Relaxed crystal structures

YSc4O (Cmcm), relaxed in r2SCAN+rVV10:
{"group": "Cmcm", "cell": {"a": 5.012, "b": 15.565, "c": 6.39}, "sites": [["Y", "4c", 0, 0.2069, 0.25], ["Sc", "4c", 0, 0.8026, 0.25], ["Sc", "4c", 0, 0.9956, 0.25], ["Sc", "8f", 0, 0.403, 0.0027], ["O", "4c", 0, 0.5017, 0.25]]}

Sc2O (Pn-3m), relaxed in r2SCAN+rVV10:
{"group": "Pn-3m", "origin": 1, "cell": {"a": 4.797}, "sites": [["O", "2a", 0, 0, 0], ["Sc", "4b", 0.25, 0.25, 0.25]]}

Sc4HO2 (P-42m), relaxed in r2SCAN+rVV10:
{"group": "P-42m", "cell": {"a": 4.781, "c": 4.886}, "sites": [["O", "1a", 0, 0, 0], ["O", "1b", 0.5, 0.5, 0.5], ["H", "1c", 0, 0, 0.5], ["Sc", "4n", 0.2484, 0.2484, 0.2518]]}

Sc2Mg2O (Fd-3m), relaxed in r2SCAN+rVV10:
{"group": "Fd-3m", "origin": 2, "cell": {"a": 9.391}, "sites": [["O", "8a", 0.125, 0.125, 0.125], ["Sc", "16c", 0, 0, 0], ["Mg", "16d", 0.5, 0.5, 0.5]]}

Sc2Zr2O (Fd-3m), relaxed in r2SCAN+rVV10:
{"group": "Fd-3m", "origin": 2, "cell": {"a": 9.367}, "sites": [["O", "8a", 0.125, 0.125, 0.125], ["Sc", "16c", 0, 0, 0], ["Zr", "16d", 0.5, 0.5, 0.5]]}

Li2Sc2O (Fd-3m), relaxed in r2SCAN+rVV10:
{"group": "Fd-3m", "origin": 2, "cell": {"a": 9.417}, "sites": [["O", "8a", 0.125, 0.125, 0.125], ["Sc", "16c", 0, 0, 0], ["Li", "16d", 0.5, 0.5, 0.5]]}

Sc4Mg4O3 (F-43m), relaxed in r2SCAN+rVV10:
{"group": "F-43m", "cell": {"a": 9.49}, "sites": [["O", "4a", 0, 0, 0], ["O", "4c", 0.25, 0.25, 0.25], ["O", "4b", 0.5, 0.5, 0.5], ["Sc", "16e", 0.1239, 0.1239, 0.1239], ["Mg", "16e", 0.6209, 0.6209, 0.6209]]}

Mg8O (F-43m), relaxed in r2SCAN+rVV10:
{"group": "F-43m", "cell": {"a": 9.107}, "sites": [["O", "4b", 0.5, 0.5, 0.5], ["Mg", "16e", 0.1249, 0.1249, 0.1249], ["Mg", "16e", 0.6245, 0.6245, 0.6245]]}

Sc2Zn2O (Fd-3m), relaxed in r2SCAN+rVV10:
{"group": "Fd-3m", "origin": 2, "cell": {"a": 9.055}, "sites": [["Sc", "16c", 0, 0, 0], ["Zn", "16d", 0.5, 0.5, 0.5], ["O", "8a", 0.125, 0.125, 0.125]]}

Sc2Cd2O (Fd-3m), relaxed in r2SCAN+rVV10:
{"group": "Fd-3m", "origin": 2, "cell": {"a": 9.247}, "sites": [["O", "8a", 0.125, 0.125, 0.125], ["Sc", "16c", 0, 0, 0], ["Cd", "16d", 0.5, 0.5, 0.5]]}

Sc2Hg2O (Fd-3m), relaxed in r2SCAN+rVV10:
{"group": "Fd-3m", "origin": 2, "cell": {"a": 9.212}, "sites": [["O", "8a", 0.125, 0.125, 0.125], ["Sc", "16c", 0, 0, 0], ["Hg", "16d", 0.5, 0.5, 0.5]]}

Sc2Hg2O (Fd-3m), relaxed in PBEsol:
{"group": "Fd-3m", "origin": 2, "cell": {"a": 9.172}, "sites": [["O", "8a", 0.125, 0.125, 0.125], ["Sc", "16c", 0, 0, 0], ["Hg", "16d", 0.5, 0.5, 0.5]]}

Sc2Cd2O (P-3m1), relaxed in r2SCAN+rVV10:
{"group": "P-3m1", "cell": {"a": 3.222, "c": 9.627}, "sites": [["O", "1a", 0, 0, 0], ["Sc", "2d", "1/3", "2/3", 0.1259], ["Cd", "2d", "1/3", "2/3", 0.6247]]}

Sc2Cd2O (P4/nmm), relaxed in r2SCAN+rVV10:
{"group": "P4/nmm", "origin": 2, "cell": {"a": 3.663, "c": 13.833}, "sites": [["O", "2a", 0.75, 0.25, 0], ["Sc", "2c", 0.25, 0.25, 0.0699], ["Cd", "2c", 0.25, 0.25, 0.7823], ["Sc", "2c", 0.25, 0.25, 0.3229], ["Cd", "2c", 0.25, 0.25, 0.5547]]}
